Relaxed structures: P63/mmc Hf2S(0001) on Fm-3m Ag(111)

3 cells of Hf2S(0001) on 4 of Ag(111), with [01-10] along [10-1]; the film is strained by −1.0% and −1.0% in the plane and +0.5% along its normal. The learned potential PET-MAD placed the film on the substrate, for up to three pairs of terminations. DFT then relaxed up to 6 Å on each side of the interface, with the rest of the substrate held and the rest of the film rigid, and the same atoms of each slab alone.

The interface (20 Ag, 12 Hf and 6 S atoms), relaxed in r2SCAN+rVV10:
38
Lattice="5.7737 0 0 -2.8869 5.0002 0 0 0 35.84" pbc="T T F"
Ag 0.001 1.666 7.003
Ag 2.888 1.666 7.003
Ag -1.442 4.166 7.003
Ag 1.445 4.166 7.003
Ag 1.445 2.496 9.362
Ag 4.332 2.496 9.362
Ag 0.001 4.996 9.362
Ag 2.888 4.996 9.362
Ag 1.443 0.833 11.712
Ag 4.33 0.833 11.712
Ag 0 3.334 11.712
Ag 2.887 3.334 11.712
Ag 1.408 4.136 14.048
Ag 0 1.665 14.059
Ag 2.906 1.655 14.078
Ag -1.45 4.178 14.058
Ag 2.739 4.966 16.358
Ag 2.881 0 16.537
Ag 1.517 2.367 16.478
Ag -1.345 2.601 16.459
Hf 0.785 0.05 18.942
Hf 3.576 1.69 18.95
Hf 0.692 3.404 18.949
Hf 2.641 0.047 21.325
Hf -0.244 1.709 21.295
Hf 2.641 3.384 21.294
S 4.57 0.048 23.075
S 1.677 1.72 23.074
S -1.21 3.376 23.074
Hf 2.64 0.048 24.847
Hf -0.247 1.714 24.847
Hf 2.64 3.381 24.847
Hf 0.714 0.044 27.261
Hf 3.6 1.711 27.261
Hf 0.713 3.378 27.261
S 4.56 0.045 28.815
S 1.673 1.712 28.815
S -1.214 3.379 28.815

The strained slab of P63/mmc Hf2S(0001) alone (12 Hf and 6 S atoms), relaxed in r2SCAN+rVV10:
18
Lattice="5.7737 0 0 -2.8869 5.0002 0 0 0 23.04" pbc="T T F"
Hf 0.674 0.037 6.592
Hf 3.561 1.704 6.592
Hf 0.674 3.371 6.592
Hf 2.598 0.037 8.923
Hf -0.289 1.704 8.923
Hf 2.598 3.37 8.923
S 4.523 0.038 10.704
S 1.636 1.704 10.704
S -1.251 3.371 10.704
Hf 2.598 0.038 12.479
Hf -0.289 1.704 12.479
Hf 2.598 3.371 12.479
Hf 0.671 0.035 14.893
Hf 3.558 1.701 14.893
Hf 0.671 3.368 14.893
S 4.517 0.035 16.447
S 1.631 1.702 16.447
S -1.256 3.369 16.447
